Relaxed point defects in ScTi4N6 (Cmcm)

Each is one defect in a periodic cell, named by the atoms that it adds and removes. Nearby atoms may have rearranged, and its site needn't be the most stable one. Unless it was free, the lattice is the bulk crystal's, which may come from another functional.

Ag in place of one Ti atom (AgN60Sc10Ti39), relaxed in r2SCAN:
110
Lattice="-7.3757 -4.93 0 7.3757 -4.93 0 0 0 15.2417" pbc="T T T"
N 0.002 -9.856 0.031
N -4.425 -4.918 0.012
N -1.474 -4.913 0.017
N 1.478 -4.913 0.017
N 4.43 -4.918 0.012
Ti -1.472 -8.572 0.754
Ti 1.476 -8.572 0.754
Ti -2.946 -3.646 0.771
Ti 0.002 -3.638 0.78
Ti 2.951 -3.646 0.771
N -2.953 -7.2 1.282
N 0.002 -7.197 1.281
N 2.957 -7.2 1.282
N -1.475 -2.273 1.268
N 1.48 -2.273 1.268
Ti -4.433 -5.988 2.103
Ti -1.478 -5.991 2.11
Ti 1.482 -5.992 2.11
Ti 4.438 -5.988 2.103
Ti 0.002 -1.054 2.106
N -2.949 -4.58 2.449
N 2.953 -4.58 2.449
N -5.895 -4.581 2.453
N 0.002 -4.582 2.453
N 5.9 -4.581 2.453
Sc 0.002 -8.403 3.82
N -4.429 -6.807 3.798
N -1.471 -6.804 3.807
N 1.476 -6.804 3.807
N 4.434 -6.807 3.798
Sc -4.424 -3.461 3.826
Sc -1.472 -3.459 3.834
Sc 1.477 -3.459 3.834
Sc 4.428 -3.461 3.826
N 0.002 -1.888 3.79
N -5.892 -4.59 5.143
N 5.897 -4.59 5.143
N -2.951 -4.598 5.161
N 0.002 -4.596 5.171
N 2.955 -4.598 5.161
Ti -4.433 -5.985 5.519
Ti -1.484 -6.004 5.533
Ti 1.489 -6.004 5.533
Ti 4.437 -5.985 5.519
Ti 0.002 -1.052 5.529
N -2.958 -7.22 6.297
N 0.002 -7.215 6.328
N 2.962 -7.22 6.297
N -1.476 -2.311 6.307
N 1.481 -2.311 6.306
Ti -1.46 -8.592 6.884
Ti 1.464 -8.592 6.884
Ti 0.002 -3.668 6.853
Ti -2.949 -3.634 6.853
Ti 2.954 -3.634 6.853
N 0.002 -0.077 7.47
N -4.436 -4.948 7.583
N -1.47 -4.946 7.61
N 1.474 -4.946 7.61
N 4.441 -4.948 7.583
Ti 0.003 -6.294 8.385
Ti -2.962 -6.207 8.351
Ti 2.967 -6.207 8.351
Ti -1.46 -1.26 8.368
Ti 1.464 -1.26 8.368
N -1.557 -7.55 8.742
N 1.562 -7.55 8.742
N -2.962 -2.696 8.835
N 2.966 -2.696 8.835
N 0.002 -2.66 8.878
Ti -4.474 -3.896 9.699
Ti -1.489 -3.882 9.679
Ti 1.494 -3.882 9.679
Ti 4.479 -3.896 9.699
Ag 0.002 -8.901 10.015
N -2.934 -5.26 10.043
N 0.002 -5.291 10.05
N 2.939 -5.26 10.043
N -5.709 -5.437 10.065
N 5.714 -5.437 10.065
N -4.467 -3.055 11.422
N -1.478 -3.078 11.426
N 1.482 -3.078 11.426
N 4.472 -3.055 11.422
Sc 0.002 -1.483 11.402
Sc -4.403 -6.415 11.463
Sc 4.408 -6.415 11.463
Sc -1.468 -6.324 11.474
Sc 1.473 -6.324 11.474
N 0.002 -7.724 11.72
N -5.893 -5.265 12.802
N 5.898 -5.265 12.802
N -2.952 -5.248 12.814
N 0.002 -5.211 12.843
N 2.957 -5.248 12.814
Ti -4.429 -3.853 13.139
Ti 4.434 -3.853 13.139
Ti 0.002 -8.754 13.17
Ti -1.47 -3.829 13.158
Ti 1.475 -3.829 13.158
N -1.498 -7.564 14.048
N 1.503 -7.564 14.048
N -2.955 -2.626 13.967
N 0.002 -2.621 13.975
N 2.96 -2.626 13.967
Ti -2.946 -6.198 14.503
Ti 0.002 -6.174 14.519
Ti 2.951 -6.198 14.503
Ti -1.471 -1.247 14.487
Ti 1.475 -1.247 14.487

Ag in place of one N atom (AgN59Sc10Ti40), relaxed in r2SCAN:
110
Lattice="-7.3757 -4.93 0 7.3757 -4.93 0 0 0 15.2417" pbc="T T T"
Ti -1.532 -8.494 0.685
Ti 1.507 -8.545 0.704
Ti -2.949 -3.653 0.738
Ti 0.008 -3.658 0.743
Ti 2.934 -3.652 0.721
N -0.012 -7.201 1.227
N -1.475 -2.264 1.211
N 1.461 -2.253 1.159
N -2.969 -7.205 1.26
N 2.963 -7.223 1.262
Ti -0.115 -0.9 1.642
Ti 1.47 -6.059 2.031
Ti -4.403 -5.993 2.048
Ti -1.469 -6.004 2.093
Ti 4.419 -6.001 2.088
N -5.909 -4.557 2.409
N -2.948 -4.582 2.447
N -0.002 -4.592 2.433
N 2.98 -4.617 2.418
N 5.895 -4.575 2.395
Sc 0.002 -8.434 3.811
N -4.43 -6.853 3.811
N -1.467 -6.826 3.811
N 1.477 -6.776 3.811
N 4.487 -6.823 3.811
Sc 1.559 -3.846 3.811
Sc -4.414 -3.459 3.811
Sc -1.455 -3.513 3.811
Sc 4.444 -3.482 3.811
Ag 0.765 -1.463 3.812
N -5.91 -4.556 5.213
N -2.948 -4.582 5.175
N -0.002 -4.592 5.189
N 2.98 -4.616 5.204
N 5.894 -4.574 5.227
Ti -1.469 -6.003 5.53
Ti 4.419 -5.999 5.535
Ti 1.47 -6.058 5.592
Ti -4.403 -5.991 5.577
Ti -0.115 -0.898 5.981
N -2.969 -7.204 6.363
N -0.012 -7.2 6.396
N 2.963 -7.222 6.361
N -1.475 -2.263 6.412
N 1.461 -2.252 6.463
Ti -1.532 -8.493 6.938
Ti 1.507 -8.544 6.918
Ti -2.949 -3.652 6.885
Ti 0.008 -3.657 6.88
Ti 2.934 -3.651 6.902
N -4.42 -4.929 7.646
N -1.478 -4.924 7.64
N 1.469 -4.934 7.63
N -0.013 -9.843 7.681
N 4.408 -4.915 7.681
Ti -2.956 -6.191 8.398
Ti -0.005 -6.217 8.387
Ti 2.946 -6.2 8.402
Ti 1.498 -1.331 8.427
Ti -1.527 -1.311 8.462
N -1.48 -7.583 8.895
N 1.469 -7.585 8.902
N -2.961 -2.651 8.914
N 2.949 -2.65 8.92
N -0.01 -2.649 8.941
Ti 0.003 -8.814 9.721
Ti -4.427 -3.872 9.721
Ti -1.469 -3.877 9.728
Ti 1.457 -3.876 9.734
Ti 4.404 -3.866 9.717
N -5.905 -5.269 10.096
N -2.956 -5.285 10.083
N -0.006 -5.288 10.082
N 2.938 -5.286 10.086
N 5.895 -5.271 10.102
N -0.008 -7.985 11.432
Sc -4.427 -6.392 11.432
Sc -1.48 -6.4 11.431
Sc 1.465 -6.402 11.432
Sc 4.413 -6.394 11.432
N -4.431 -3.054 11.432
N -1.489 -3.058 11.432
N 1.475 -3.056 11.432
N 4.42 -3.051 11.432
Sc -0.004 -1.477 11.432
N -5.905 -5.269 12.768
N -2.956 -5.286 12.781
N -0.006 -5.288 12.783
N 2.938 -5.286 12.778
N 5.895 -5.271 12.762
Ti 0.003 -8.813 13.142
Ti -4.427 -3.872 13.143
Ti -1.469 -3.877 13.136
Ti 1.457 -3.877 13.13
Ti 4.404 -3.866 13.146
N 2.949 -2.651 13.945
N -0.01 -2.649 13.923
N -1.48 -7.584 13.97
N 1.469 -7.586 13.963
N -2.961 -2.651 13.95
Ti -1.527 -1.312 14.402
Ti 1.498 -1.331 14.437
Ti -2.956 -6.191 14.466
Ti -0.005 -6.217 14.477
Ti 2.946 -6.2 14.461
N -0.013 -9.845 15.185
N -4.42 -4.93 15.218
N -1.478 -4.925 15.224
N 1.469 -4.935 15.234
N 4.408 -4.916 15.184

Pt in place of one Sc atom (N60PtSc9Ti40), relaxed in r2SCAN:
110
Lattice="-7.3757 -4.93 0 7.3757 -4.93 0 0 0 15.2417" pbc="T T T"
Ti -1.468 -8.602 0.734
Ti 1.472 -8.602 0.734
Ti -2.95 -3.688 0.735
Ti 2.954 -3.688 0.735
Ti 0.002 -3.643 0.759
N 0.002 -7.194 1.168
N -2.939 -7.246 1.255
N 2.943 -7.245 1.255
N -1.471 -2.301 1.255
N 1.475 -2.301 1.255
Ti -4.407 -6.041 2.069
Ti -1.452 -6.019 2.051
Ti 1.456 -6.019 2.051
Ti 4.411 -6.041 2.069
Ti 0.002 -0.989 2.122
N -5.828 -4.664 2.343
N 5.832 -4.664 2.343
N -2.937 -4.623 2.43
N 0.002 -4.595 2.436
N 2.941 -4.623 2.43
Sc -4.512 -3.505 3.731
Sc 4.516 -3.505 3.73
N -4.383 -6.85 3.802
N -1.42 -6.843 3.806
N 1.424 -6.843 3.806
N 4.387 -6.85 3.802
Sc -1.491 -3.499 3.8
Sc 1.495 -3.499 3.8
N 0.002 -1.904 3.796
Pt 0.002 -8.192 4.44
N -5.872 -4.592 5.177
N -2.945 -4.597 5.175
N 0.002 -4.583 5.182
N 2.949 -4.597 5.176
N 5.877 -4.592 5.177
Ti -4.39 -6.018 5.501
Ti 4.395 -6.017 5.501
Ti 0.002 -1.04 5.452
Ti -1.451 -5.994 5.57
Ti 1.456 -5.995 5.57
N -1.467 -2.26 6.346
N 1.472 -2.26 6.346
N -2.944 -7.193 6.368
N 2.949 -7.193 6.368
N 0.002 -7.051 6.626
Ti -1.457 -8.539 6.896
Ti 1.462 -8.54 6.895
Ti -2.955 -3.654 6.866
Ti 2.96 -3.654 6.867
Ti 0.002 -3.618 6.873
N 0.002 -9.827 7.629
N -4.427 -4.904 7.629
N -1.487 -4.884 7.646
N 1.492 -4.884 7.646
N 4.431 -4.904 7.629
Ti -2.955 -6.182 8.395
Ti 0.003 -6.192 8.421
Ti 2.96 -6.182 8.395
Ti -1.478 -1.254 8.365
Ti 1.482 -1.254 8.364
N -1.485 -7.556 8.933
N 1.49 -7.556 8.933
N -2.951 -2.621 8.895
N 0.002 -2.63 8.88
N 2.956 -2.622 8.894
Ti 0.002 -8.79 9.728
Ti -4.421 -3.84 9.72
Ti -1.464 -3.849 9.714
Ti 1.469 -3.849 9.714
Ti 4.426 -3.84 9.72
N -5.9 -5.263 10.063
N -2.946 -5.256 10.074
N 2.95 -5.256 10.075
N 5.905 -5.263 10.063
N 0.002 -5.215 10.117
N 0.002 -7.976 11.433
Sc -4.425 -6.381 11.419
Sc -1.475 -6.387 11.43
Sc 1.479 -6.387 11.431
Sc 4.429 -6.381 11.419
N -4.414 -3.049 11.434
N -1.476 -3.037 11.434
N 1.48 -3.037 11.434
N 4.419 -3.049 11.434
Sc 0.002 -1.454 11.429
N -5.897 -5.284 12.785
N -2.939 -5.283 12.781
N 0.002 -5.264 12.784
N 2.944 -5.283 12.781
N 5.901 -5.284 12.785
Ti 0.002 -8.799 13.14
Ti -4.426 -3.872 13.146
Ti -1.467 -3.869 13.136
Ti 1.471 -3.869 13.136
Ti 4.43 -3.872 13.146
N -1.476 -7.588 13.943
N 1.481 -7.588 13.943
N -2.948 -2.662 13.972
N 0.002 -2.66 13.971
N 2.953 -2.662 13.972
Ti -2.949 -6.221 14.462
Ti 0.002 -6.228 14.483
Ti 2.954 -6.221 14.463
Ti -1.477 -1.291 14.479
Ti 1.481 -1.291 14.479
N -4.41 -4.946 15.197
N -1.473 -4.944 15.238
N 1.478 -4.944 15.238
N 4.414 -4.946 15.197
N 0.002 -0.017 15.217

Pt in place of one Ti atom (N60PtSc10Ti39), relaxed in r2SCAN:
110
Lattice="-7.3757 -4.93 0 7.3757 -4.93 0 0 0 15.2417" pbc="T T T"
N -4.424 -4.921 0.001
N -1.473 -4.922 0.003
N 1.478 -4.922 0.003
N 4.428 -4.921 0.002
N 0.002 -0.009 0.034
Ti -1.471 -8.579 0.765
Ti 1.475 -8.579 0.765
Ti 0.002 -3.651 0.763
Ti -2.949 -3.645 0.766
Ti 2.954 -3.645 0.766
N -2.949 -7.207 1.268
N 0.002 -7.207 1.266
N 2.953 -7.207 1.267
N -1.474 -2.28 1.27
N 1.479 -2.28 1.27
Ti -4.423 -5.999 2.094
Ti -1.473 -6.002 2.093
Ti 1.478 -6.002 2.093
Ti 4.428 -5.999 2.094
Ti 0.002 -1.061 2.074
N -2.949 -4.581 2.448
N 0.002 -4.583 2.447
N 2.953 -4.582 2.448
N -5.897 -4.58 2.453
N 5.902 -4.58 2.453
Sc 0.002 -8.407 3.816
N -4.424 -6.812 3.808
N -1.473 -6.81 3.809
N 1.477 -6.81 3.809
N 4.429 -6.812 3.807
Sc -4.424 -3.476 3.815
Sc -1.475 -3.482 3.807
Sc 1.479 -3.482 3.807
Sc 4.428 -3.476 3.815
N 0.002 -1.887 3.804
N -5.902 -4.588 5.179
N -2.946 -4.587 5.17
N 0.002 -4.59 5.171
N 2.95 -4.587 5.17
N 5.907 -4.588 5.178
Ti -4.426 -6.006 5.524
Ti -1.474 -6.005 5.528
Ti 1.478 -6.005 5.528
Ti 4.431 -6.006 5.524
Ti 0.002 -1.093 5.494
N -2.95 -7.215 6.344
N 2.954 -7.215 6.344
N -1.47 -2.285 6.343
N 1.474 -2.285 6.344
N 0.002 -7.214 6.355
Ti -1.495 -8.572 6.861
Ti 1.499 -8.572 6.861
Ti 0.002 -3.661 6.853
Ti -2.939 -3.648 6.851
Ti 2.944 -3.648 6.851
N -7.374 -4.929 7.621
N -4.416 -4.939 7.617
N -1.469 -4.944 7.628
N 1.474 -4.944 7.628
N 4.421 -4.939 7.616
Ti -2.986 -6.177 8.375
Ti 0.003 -6.216 8.385
Ti 2.991 -6.178 8.374
Ti -1.464 -1.298 8.372
Ti 1.469 -1.299 8.372
N -1.498 -7.574 8.873
N 1.503 -7.572 8.873
N -2.952 -2.65 8.88
N 0.002 -2.653 8.885
N 2.956 -2.651 8.88
Pt 0.003 -8.893 9.607
Ti -4.404 -3.853 9.732
Ti -1.46 -3.851 9.714
Ti 1.466 -3.851 9.714
Ti 4.407 -3.852 9.732
N -5.851 -5.317 10.082
N -2.961 -5.267 10.071
N 0.002 -5.287 10.072
N 2.966 -5.267 10.071
N 5.857 -5.315 10.082
N 0.002 -7.963 11.43
Sc -1.471 -6.37 11.434
Sc 1.475 -6.37 11.433
N -4.423 -3.042 11.439
N -1.47 -3.042 11.436
N 1.474 -3.043 11.436
N 4.428 -3.042 11.439
Sc -4.423 -6.375 11.489
Sc 4.428 -6.374 11.488
Sc 0.002 -1.445 11.451
N -5.9 -5.268 12.807
N -2.948 -5.266 12.803
N 0.002 -5.27 12.796
N 2.953 -5.266 12.803
N 5.904 -5.268 12.807
Ti 0.002 -8.759 13.119
Ti -1.47 -3.853 13.153
Ti 1.475 -3.853 13.153
Ti -4.424 -3.847 13.163
Ti 4.428 -3.847 13.163
N -1.47 -7.568 13.977
N 1.474 -7.568 13.977
N -2.948 -2.635 13.969
N 0.002 -2.639 13.974
N 2.953 -2.635 13.969
Ti -2.945 -6.199 14.49
Ti 0.002 -6.206 14.486
Ti 2.949 -6.199 14.49
Ti -1.47 -1.271 14.487
Ti 1.475 -1.271 14.487

Pt in place of one N atom (N59PtSc10Ti40), relaxed in r2SCAN:
110
Lattice="-7.3757 -4.93 0 7.3757 -4.93 0 0 0 15.2417" pbc="T T T"
Ti 1.496 -8.569 0.711
Ti -1.519 -8.513 0.693
Ti -2.95 -3.653 0.742
Ti 0.011 -3.662 0.735
Ti 2.937 -3.647 0.713
N 1.476 -2.257 1.131
N -2.972 -7.199 1.248
N -0.019 -7.203 1.22
N 2.963 -7.217 1.243
N -1.478 -2.269 1.222
Ti -0.125 -0.935 1.742
Ti 1.467 -6.071 2.016
Ti -4.413 -5.986 2.041
Ti -1.478 -6.002 2.103
Ti 4.406 -5.998 2.084
N -2.941 -4.576 2.441
N -0.013 -4.609 2.42
N 2.975 -4.617 2.404
N 5.873 -4.561 2.396
N -5.881 -4.51 2.408
Sc 0.006 -8.454 3.812
N -4.42 -6.831 3.811
N -1.473 -6.836 3.811
N 1.476 -6.76 3.811
N 4.471 -6.809 3.811
Sc 1.531 -3.907 3.811
Sc -4.404 -3.452 3.811
Sc 4.431 -3.487 3.812
Sc -1.408 -3.445 3.812
Pt 0.801 -1.559 3.811
N -2.941 -4.577 5.181
N -0.012 -4.609 5.203
N 2.976 -4.617 5.219
N 5.873 -4.561 5.226
N -5.881 -4.511 5.214
Ti -1.478 -6.002 5.519
Ti 4.406 -5.998 5.538
Ti 1.468 -6.071 5.606
Ti -4.412 -5.987 5.582
Ti -0.124 -0.935 5.88
N -2.972 -7.2 6.374
N -0.019 -7.203 6.402
N 2.963 -7.217 6.38
N -1.478 -2.269 6.4
N 1.476 -2.257 6.492
Ti 1.496 -8.569 6.912
Ti -1.519 -8.513 6.929
Ti -2.949 -3.654 6.881
Ti 0.011 -3.662 6.888
Ti 2.937 -3.647 6.91
N -4.42 -4.927 7.646
N -1.479 -4.922 7.649
N 1.467 -4.939 7.635
N 4.411 -4.917 7.683
N 7.362 -4.921 7.658
Ti -2.952 -6.193 8.399
Ti -0.007 -6.217 8.396
Ti 2.945 -6.206 8.409
Ti 1.485 -1.324 8.41
Ti -1.521 -1.297 8.452
N -1.481 -7.58 8.899
N 1.47 -7.579 8.913
N -2.957 -2.646 8.914
N -0.01 -2.649 8.935
N 2.949 -2.649 8.925
Ti 0.006 -8.807 9.726
Ti -4.431 -3.872 9.724
Ti -1.472 -3.872 9.726
Ti 1.46 -3.874 9.736
Ti 4.407 -3.862 9.72
N -5.905 -5.266 10.094
N -2.958 -5.281 10.084
N -0.007 -5.282 10.084
N 2.941 -5.28 10.088
N 5.902 -5.271 10.096
N -0.008 -7.982 11.432
Sc -4.428 -6.392 11.432
Sc -1.481 -6.394 11.432
Sc 1.467 -6.401 11.432
Sc 4.416 -6.395 11.432
N -4.427 -3.052 11.432
N -1.487 -3.055 11.432
N 1.472 -3.053 11.432
N 4.424 -3.049 11.432
Sc -0.003 -1.472 11.432
N -5.905 -5.265 12.771
N -2.958 -5.281 12.78
N -0.007 -5.282 12.78
N 2.941 -5.28 12.776
N 5.902 -5.271 12.768
Ti 0.006 -8.807 13.138
Ti -4.431 -3.872 13.14
Ti -1.472 -3.872 13.138
Ti 1.46 -3.873 13.129
Ti 4.407 -3.862 13.145
N -2.957 -2.646 13.95
N -0.011 -2.649 13.929
N 2.949 -2.649 13.938
N -1.481 -7.58 13.965
N 1.469 -7.579 13.95
Ti -1.521 -1.297 14.413
Ti -2.953 -6.193 14.466
Ti -0.007 -6.217 14.469
Ti 2.944 -6.206 14.455
Ti 1.485 -1.324 14.454
N -4.42 -4.927 15.218
N -1.479 -4.922 15.215
N 1.467 -4.939 15.229
N 4.411 -4.917 15.182
N 7.362 -4.921 15.206

Ca in place of one Sc atom (CaN60Sc9Ti40), relaxed in r2SCAN:
110
Lattice="-7.3757 -4.93 0 7.3757 -4.93 0 0 0 15.2417" pbc="T T T"
Ti -2.952 -3.657 0.745
Ti 0 -3.656 0.749
Ti 2.952 -3.657 0.745
Ti -1.477 -8.591 0.755
Ti 1.477 -8.591 0.755
N -2.947 -7.21 1.245
N 2.947 -7.21 1.245
N 0 -7.21 1.26
N -1.474 -2.284 1.256
N 1.474 -2.284 1.256
Ti -4.427 -6.006 2.092
Ti -1.482 -5.99 2.083
Ti 1.482 -5.99 2.083
Ti 4.427 -6.006 2.092
Ti 0 -1.077 2.085
N -5.852 -4.623 2.398
N -2.961 -4.573 2.436
N 0 -4.576 2.436
N 2.961 -4.573 2.436
N 5.852 -4.623 2.398
Ca 0 -8.369 3.81
N -4.433 -6.824 3.81
N 4.433 -6.824 3.81
N -1.571 -6.699 3.81
N 1.571 -6.699 3.81
Sc -4.421 -3.471 3.81
Sc -1.475 -3.486 3.81
Sc 1.475 -3.486 3.81
Sc 4.421 -3.471 3.81
N 0 -1.872 3.81
N -5.852 -4.623 5.223
N -2.961 -4.573 5.185
N 0 -4.576 5.185
N 2.961 -4.573 5.185
N 5.852 -4.623 5.223
Ti -4.427 -6.006 5.529
Ti -1.482 -5.99 5.538
Ti 1.482 -5.99 5.538
Ti 4.427 -6.006 5.529
Ti 0 -1.077 5.536
N -2.947 -7.21 6.376
N 0 -7.21 6.36
N 2.947 -7.21 6.376
N -1.474 -2.284 6.365
N 1.474 -2.284 6.365
Ti -1.477 -8.591 6.866
Ti 1.477 -8.591 6.866
Ti -2.952 -3.657 6.875
Ti 0 -3.656 6.872
Ti 2.952 -3.657 6.875
N -4.42 -4.929 7.646
N -1.476 -4.926 7.632
N 1.476 -4.926 7.632
N 4.42 -4.929 7.646
N 0 -0.003 7.633
Ti -2.951 -6.21 8.383
Ti 0 -6.214 8.381
Ti 2.951 -6.21 8.383
Ti -1.476 -1.278 8.388
Ti 1.476 -1.278 8.388
N -1.474 -7.579 8.902
N 1.474 -7.579 8.902
N -2.95 -2.647 8.899
N 0 -2.648 8.898
N 2.95 -2.647 8.899
Ti 0 -8.791 9.716
Ti -4.425 -3.864 9.716
Ti -1.475 -3.865 9.718
Ti 1.475 -3.865 9.718
Ti 4.425 -3.864 9.716
N -5.9 -5.276 10.074
N -2.947 -5.276 10.075
N 0 -5.275 10.07
N 2.947 -5.276 10.075
N 5.9 -5.276 10.074
N 0 -7.984 11.431
Sc -4.424 -6.39 11.431
Sc -1.476 -6.392 11.431
Sc 1.476 -6.392 11.431
Sc 4.424 -6.39 11.431
N -4.424 -3.054 11.431
N -1.474 -3.052 11.431
N 1.474 -3.052 11.431
N 4.424 -3.054 11.431
Sc 0 -1.458 11.431
N -5.9 -5.276 12.789
N -2.947 -5.276 12.787
N 0 -5.275 12.792
N 2.947 -5.276 12.787
N 5.9 -5.276 12.789
Ti 0 -8.791 13.147
Ti -4.425 -3.864 13.147
Ti -1.475 -3.865 13.144
Ti 1.475 -3.865 13.144
Ti 4.425 -3.864 13.147
N -1.474 -7.579 13.961
N 1.474 -7.579 13.961
N -2.95 -2.647 13.963
N 0 -2.648 13.965
N 2.95 -2.647 13.963
Ti -2.951 -6.21 14.479
Ti 0 -6.214 14.482
Ti 2.951 -6.21 14.479
Ti -1.476 -1.278 14.475
Ti 1.476 -1.278 14.475
N -4.42 -4.929 15.216
N -1.476 -4.926 15.23
N 1.476 -4.926 15.23
N 4.42 -4.929 15.216
N 0 -0.003 15.23

Ca in place of one Ti atom (CaN60Sc10Ti39), relaxed in r2SCAN:
110
Lattice="-7.3757 -4.93 0 7.3757 -4.93 0 0 0 15.2417" pbc="T T T"
N -4.428 -4.921 0.014
N -1.477 -4.914 0.016
N 1.477 -4.914 0.016
N 4.428 -4.921 0.014
N 0 0 0.035
Ti -1.475 -8.572 0.759
Ti 1.475 -8.572 0.759
Ti -2.951 -3.646 0.77
Ti 0 -3.635 0.782
Ti 2.951 -3.646 0.77
N -2.954 -7.2 1.28
N 0 -7.196 1.275
N 2.954 -7.2 1.28
N -1.476 -2.274 1.273
N 1.476 -2.274 1.273
Ti -4.433 -5.99 2.1
Ti -1.48 -5.991 2.103
Ti 1.48 -5.991 2.103
Ti 4.433 -5.99 2.1
Ti 0 -1.053 2.101
N -2.95 -4.579 2.45
N 2.95 -4.579 2.45
N -5.898 -4.579 2.457
N 0 -4.579 2.452
N 5.898 -4.579 2.457
Sc 0 -8.409 3.826
N -4.428 -6.806 3.801
N -1.473 -6.809 3.803
N 1.473 -6.809 3.803
N 4.428 -6.806 3.801
Sc -4.427 -3.467 3.823
Sc -1.475 -3.455 3.824
Sc 1.475 -3.455 3.824
Sc 4.427 -3.467 3.823
N 0 -1.876 3.802
N -5.9 -4.589 5.159
N -2.951 -4.598 5.159
N 0 -4.597 5.162
N 2.951 -4.598 5.159
N 5.9 -4.589 5.159
Ti -4.44 -5.991 5.522
Ti -1.484 -6.004 5.516
Ti 1.484 -6.004 5.516
Ti 4.44 -5.991 5.522
Ti 0 -1.052 5.532
N -2.959 -7.22 6.308
N 0 -7.211 6.331
N 2.959 -7.22 6.308
N -1.477 -2.306 6.308
N 1.477 -2.306 6.308
Ti 0 -3.651 6.837
Ti -2.945 -3.648 6.844
Ti 2.945 -3.648 6.844
Ti -1.476 -8.586 6.895
Ti 1.476 -8.586 6.895
N -4.431 -4.95 7.585
N -1.473 -4.944 7.6
N 1.473 -4.944 7.6
N 4.431 -4.95 7.585
N 0 -0.051 7.566
Ti -2.952 -6.221 8.344
Ti 0 -6.209 8.322
Ti 2.952 -6.221 8.344
Ti -1.479 -1.284 8.383
Ti 1.479 -1.284 8.383
N -1.561 -7.554 8.761
N 1.561 -7.554 8.761
N -2.96 -2.699 8.843
N 2.96 -2.699 8.843
N 0 -2.678 8.871
Ti -4.388 -3.895 9.688
Ti -1.467 -3.884 9.694
Ti 1.467 -3.884 9.694
Ti 4.388 -3.895 9.688
Ca 0 -8.819 9.798
N -2.934 -5.276 10.048
N 2.934 -5.276 10.048
N -5.75 -5.429 10.066
N 5.75 -5.429 10.066
N 0 -5.295 10.051
Sc -4.41 -6.409 11.444
Sc 4.41 -6.409 11.444
N -4.461 -3.064 11.416
N -1.48 -3.088 11.433
N 1.48 -3.088 11.433
N 4.461 -3.064 11.416
Sc 0 -1.519 11.449
Sc -1.471 -6.331 11.487
Sc 1.471 -6.331 11.487
N 0 -7.769 11.685
N -5.899 -5.267 12.803
N -2.957 -5.256 12.814
N 2.957 -5.256 12.814
N 5.899 -5.267 12.803
N 0 -5.222 12.842
Ti -4.431 -3.856 13.139
Ti 4.431 -3.856 13.139
Ti 0 -8.743 13.171
Ti -1.475 -3.839 13.171
Ti 1.475 -3.839 13.171
N -1.497 -7.565 14.039
N 1.497 -7.565 14.039
N -2.957 -2.632 13.974
N 0 -2.622 13.97
N 2.957 -2.632 13.974
Ti -2.952 -6.203 14.501
Ti 0 -6.177 14.524
Ti 2.952 -6.203 14.501
Ti -1.474 -1.25 14.488
Ti 1.474 -1.25 14.488

Ca in place of one N atom (CaN59Sc10Ti40), relaxed in r2SCAN:
110
Lattice="-7.3757 -4.93 0 7.3757 -4.93 0 0 0 15.2417" pbc="T T T"
N 1.475 -4.937 0.003
Ti -1.53 -8.479 0.663
Ti 1.515 -8.529 0.673
Ti 2.954 -3.668 0.715
Ti -2.947 -3.639 0.713
Ti 0.001 -3.639 0.739
N -0.004 -7.207 1.248
N -1.456 -2.249 1.181
N 1.417 -2.236 1.21
N -2.972 -7.225 1.289
N 2.98 -7.224 1.277
Ti -0.058 -0.824 1.498
Ti -4.418 -5.982 2.013
Ti -1.476 -6.004 2.032
Ti 1.488 -6.045 1.995
Ti 4.476 -6.007 2.094
N -5.952 -4.587 2.427
N -2.998 -4.608 2.444
N -0.003 -4.555 2.446
N 3.023 -4.622 2.421
N 5.96 -4.61 2.435
Sc -0.019 -8.269 3.813
N -1.503 -6.744 3.812
N 1.5 -6.719 3.812
Sc 1.621 -3.93 3.811
Sc -1.597 -3.752 3.813
Sc -4.458 -3.466 3.811
Sc 4.431 -3.432 3.812
N -2.769 -1.956 3.811
N 2.725 -1.967 3.81
Ca 0.572 -1.287 3.816
N -5.951 -4.583 5.194
N -2.998 -4.608 5.177
N -0.002 -4.555 5.176
N 3.022 -4.621 5.201
N 5.958 -4.609 5.185
Ti 4.475 -6.005 5.528
Ti -4.418 -5.973 5.621
Ti -1.477 -6.003 5.594
Ti 1.488 -6.044 5.63
Ti -0.06 -0.823 6.125
N -2.972 -7.223 6.335
N 2.98 -7.221 6.349
N -0.004 -7.206 6.374
N -1.459 -2.25 6.44
N 1.416 -2.235 6.41
Ti 2.953 -3.665 6.908
Ti -2.946 -3.632 6.912
Ti 0.001 -3.637 6.884
Ti -1.528 -8.48 6.961
Ti 1.509 -8.533 6.951
N -4.427 -4.938 7.643
N -1.479 -4.933 7.627
N 1.475 -4.937 7.619
N 4.418 -4.913 7.674
N -0.003 -9.801 7.779
Ti -2.956 -6.203 8.387
Ti 0.002 -6.221 8.383
Ti 2.949 -6.217 8.392
Ti -1.519 -1.312 8.447
Ti 1.511 -1.331 8.451
N -1.476 -7.584 8.899
N 1.477 -7.573 8.919
N -2.965 -2.662 8.917
N 2.951 -2.657 8.907
N -0.004 -2.653 8.95
Ti -0.002 -8.831 9.707
Ti -4.421 -3.882 9.719
Ti -1.471 -3.886 9.729
Ti 1.463 -3.89 9.736
Ti 4.413 -3.886 9.723
N -5.898 -5.28 10.111
N -2.948 -5.291 10.082
N -0.003 -5.288 10.078
N 2.94 -5.288 10.084
N 5.877 -5.274 10.119
N -0.009 -7.984 11.432
Sc -4.421 -6.395 11.431
Sc -1.474 -6.41 11.43
Sc 1.467 -6.421 11.43
Sc 4.412 -6.395 11.431
N -4.428 -3.065 11.432
N -1.489 -3.066 11.431
N 1.481 -3.067 11.432
N 4.419 -3.052 11.433
Sc -0.007 -1.485 11.431
N 5.879 -5.273 12.747
N -5.899 -5.279 12.755
N -2.948 -5.292 12.782
N -0.003 -5.29 12.785
N 2.94 -5.289 12.779
Ti -0.002 -8.824 13.145
Ti -4.421 -3.879 13.142
Ti -1.469 -3.886 13.132
Ti 1.461 -3.89 13.126
Ti 4.412 -3.883 13.141
N -2.965 -2.661 13.947
N -0.004 -2.653 13.913
N -1.475 -7.587 13.969
N 1.476 -7.577 13.95
N 2.951 -2.657 13.957
Ti -1.523 -1.315 14.41
Ti 1.513 -1.332 14.409
Ti -2.957 -6.2 14.475
Ti 0.002 -6.221 14.482
Ti 2.95 -6.214 14.471
N -0.004 -9.806 15.093
N -4.425 -4.938 15.22
N -1.478 -4.933 15.237
N 4.418 -4.915 15.19
